Relaxed crystal structures

CaCu2 (Imma), relaxed in PBE:
{"group": "Imma", "cell": {"a": 4.347, "b": 7.043, "c": 7.367}, "sites": [["Ca", "4e", 0, 0.25, 0.5492], ["Cu", "8h", 0, 0.0623, 0.163]]}

CaCu2H2 (P6/mmm), relaxed in r2SCAN:
{"group": "P6/mmm", "cell": {"a": 4.323, "c": 3.594}, "sites": [["Ca", "1a", 0, 0, 0], ["Cu", "2d", "1/3", "2/3", 0.5], ["H", "2c", "1/3", "2/3", 0]]}

BaCu2H (P3m1), relaxed in r2SCAN:
{"group": "P3m1", "cell": {"a": 4.255, "c": 4.972}, "sites": [["Ba", "1a", 0, 0, 0], ["Cu", "1b", "1/3", "2/3", 0.4722], ["Cu", "1c", "2/3", "1/3", 0.5323], ["H", "1b", "1/3", "2/3", 0.143]]}

BaCuAuH (P3m1), relaxed in r2SCAN:
{"group": "P3m1", "cell": {"a": 4.456, "c": 4.824}, "sites": [["Ba", "1a", 0, 0, 0], ["Cu", "1b", "1/3", "2/3", 0.4477], ["Au", "1c", "2/3", "1/3", 0.5318], ["H", "1b", "1/3", "2/3", 0.1087]]}

SrCuAu (P-6m2), relaxed in r2SCAN:
{"group": "P-6m2", "cell": {"a": 4.451, "c": 4.153}, "sites": [["Sr", "1a", 0, 0, 0], ["Cu", "1d", "1/3", "2/3", 0.5], ["Au", "1f", "2/3", "1/3", 0.5]]}

LiMgCu (I4mm), relaxed in r2SCAN:
{"group": "I4mm", "cell": {"a": 3.156, "c": 9.36}, "sites": [["Cu", "2a", 0, 0, 0], ["Mg", "2a", 0, 0, 0.3355], ["Li", "2a", 0, 0, 0.638]]}

LaCu2Ag3 (P6/mmm), relaxed in r2SCAN:
{"group": "P6/mmm", "cell": {"a": 5.518, "c": 4.322}, "sites": [["La", "1a", 0, 0, 0], ["Cu", "2c", "1/3", "2/3", 0], ["Ag", "3g", 0.5, 0, 0.5]]}

LaCu2Ag3H2 (Cmmm), relaxed in r2SCAN:
{"group": "Cmmm", "cell": {"a": 5.654, "b": 9.24, "c": 4.6}, "sites": [["La", "2a", 0, 0, 0], ["Cu", "4i", 0, 0.3572, 0], ["Ag", "2c", 0.5, 0, 0.5], ["Ag", "4f", 0.25, 0.25, 0.5], ["H", "4e", 0.25, 0.25, 0]]}

Li2Cu3Al (P4/mmm), relaxed in r2SCAN:
{"group": "P4/mmm", "cell": {"a": 2.898, "c": 8.934}, "sites": [["Al", "1a", 0, 0, 0], ["Cu", "2h", 0.5, 0.5, 0.165], ["Li", "2g", 0, 0, 0.3341], ["Cu", "1d", 0.5, 0.5, 0.5]]}

LiMg2Cu3 (Cmmm), relaxed in r2SCAN:
{"group": "Cmmm", "cell": {"a": 12.906, "b": 4.317, "c": 3.087}, "sites": [["Li", "2a", 0, 0, 0], ["Mg", "4g", 0.332, 0, 0], ["Cu", "2c", 0.5, 0, 0.5], ["Cu", "4h", 0.1554, 0, 0.5]]}

Li2Cu3Al (P-3m1), relaxed in r2SCAN:
{"group": "P-3m1", "cell": {"a": 4.12, "c": 5.041}, "sites": [["Al", "1a", 0, 0, 0], ["Cu", "2d", "1/3", "2/3", 0.1663], ["Li", "2d", "1/3", "2/3", 0.672], ["Cu", "1b", 0, 0, 0.5]]}

Li2Cu3Al (Pmmm), relaxed in r2SCAN:
{"group": "Pmmm", "cell": {"a": 2.615, "b": 3.577, "c": 8.035}, "sites": [["Li", "2q", 0, 0, 0.1644], ["Cu", "1f", 0.5, 0.5, 0], ["Cu", "2t", 0.5, 0.5, 0.3328], ["Al", "1c", 0, 0, 0.5]]}
